Relaxed surfaces of Rb2Tl2V2O7 (P-3m1)

Miller indices refer to the conventional cell with roughly a = 6.1 Å, c = 8.1 Å. A slab's termination, or an adsorbate's site, needn't be the most stable one. Unless it was free, the lattice is the bulk crystal's, which may come from another functional.

A (01-11) slab with H added as an adsorbate (1 H, 14 O, 4 Rb, 4 Tl and 4 V atoms, net moment 1 μB), relaxed in r2SCAN+U with the first 9 atoms held:
27
Lattice="5.9631 0 0 -2.9815 9.4612 0 0 0 24.1221" pbc="T T F"
Tl 0.001 2.789 6.495
O 1.578 4.52 6.814
O 4.385 4.518 6.813
V 2.981 4.387 7.738
Rb 0.002 6.444 8.421
O -0.002 9.363 8.529
O 2.982 2.79 8.558
O 2.983 5.667 8.864
Rb 2.983 8.631 9.103
V 2.978 1.246 9.509
Tl 0.001 3.11 10.436
O 1.572 1.237 10.468
O 4.378 1.245 10.48
O -1.395 7.196 11.247
Tl 2.968 5.282 11.266
O 1.394 7.204 11.269
V -0.01 7.376 12.192
Rb 2.974 9.405 12.534
O 0.022 2.744 12.76
O -0.015 8.798 13.029
Rb 2.976 2.161 13.211
O -0.036 6.083 13.6
V -0.003 4.048 13.928
H 0.072 6.542 14.444
O 1.517 4.071 14.733
O 4.501 3.97 14.813
Tl 3.028 5.486 15.696

A (01-11) slab with H added as an adsorbate (1 H, 14 O, 4 Rb, 4 Tl and 4 V atoms, net moment 1 μB), relaxed in r2SCAN+U with the first 9 atoms held:
27
Lattice="5.9631 0 0 -2.9815 9.4612 0 0 0 24.1221" pbc="T T F"
Tl 0.001 2.789 6.495
O 1.578 4.52 6.814
O 4.385 4.518 6.813
V 2.981 4.387 7.738
Rb 0.002 6.444 8.421
O -0.002 9.363 8.529
O 2.982 2.79 8.558
O 2.983 5.667 8.864
Rb 2.983 8.631 9.103
V 2.981 1.244 9.512
Tl 0.005 3.12 10.376
O 1.586 1.239 10.493
O 4.374 1.243 10.494
O -1.452 7.229 11.154
O 1.46 7.243 11.163
Tl 2.972 5.355 11.268
V 0.001 7.203 12.044
Rb 2.98 9.346 12.535
O -0.003 2.844 12.752
Rb 2.982 2.1 13.196
O 0.004 5.704 13.165
O -0.005 8.559 13.402
V -0.003 4.107 13.917
H -0.004 8.146 14.273
O 1.408 3.942 14.839
O 4.544 3.948 14.833
Tl 2.973 5.674 15.049

A (01-11) slab with H added as an adsorbate (1 H, 14 O, 4 Rb, 4 Tl and 4 V atoms, net moment 1 μB), relaxed in r2SCAN+U with the first 9 atoms held:
27
Lattice="5.9631 0 0 -2.9815 9.4612 0 0 0 24.1221" pbc="T T F"
Tl 0.001 2.789 6.495
O 1.578 4.52 6.814
O 4.385 4.518 6.813
V 2.981 4.387 7.738
Rb 0.002 6.444 8.421
O -0.002 9.363 8.529
O 2.982 2.79 8.558
O 2.983 5.667 8.864
Rb 2.983 8.631 9.103
V 2.968 1.246 9.507
O 1.56 1.246 10.473
O 4.351 1.256 10.503
Tl -0.022 3.127 10.498
O 1.403 7.225 11.118
Tl 2.912 5.301 11.263
O -1.393 7.093 11.302
V 0.066 7.184 12.184
Rb 2.971 9.241 12.521
Rb 2.864 1.946 13.048
O -0.041 2.749 12.956
O 0.076 8.56 13.135
O 0.309 5.717 13.201
V -0.397 4.119 13.928
O 3.949 4.259 14.404
Tl 2.417 6.068 14.916
O 0.836 4.276 15.382
H 0.86 3.608 16.071

A (01-11) slab (14 O, 4 Rb, 4 Tl and 4 V atoms), relaxed in r2SCAN+U with the first 9 atoms held:
26
Lattice="5.9631 0 0 -2.9815 9.4612 0 0 0 24.1221" pbc="T T F"
Tl 0.001 2.789 6.495
O 1.578 4.52 6.814
O 4.385 4.518 6.813
V 2.981 4.387 7.738
Rb 0.002 6.444 8.421
O -0.002 9.363 8.529
O 2.982 2.79 8.558
O 2.983 5.667 8.864
Rb 2.983 8.631 9.103
V 2.979 1.243 9.511
Tl 0.001 3.107 10.366
O 1.578 1.244 10.481
O 4.377 1.249 10.486
O -1.399 7.206 11.14
O 1.4 7.21 11.141
Tl 2.976 5.347 11.26
V 0 7.21 12.113
Rb 2.977 9.28 12.529
O -0.01 2.785 12.76
O 0 5.663 13.064
O 0.002 8.549 13.097
Rb 2.978 2.009 13.207
V -0.006 4.067 13.885
O 1.397 3.935 14.808
O 4.554 3.942 14.809
Tl 2.97 5.677 15.08
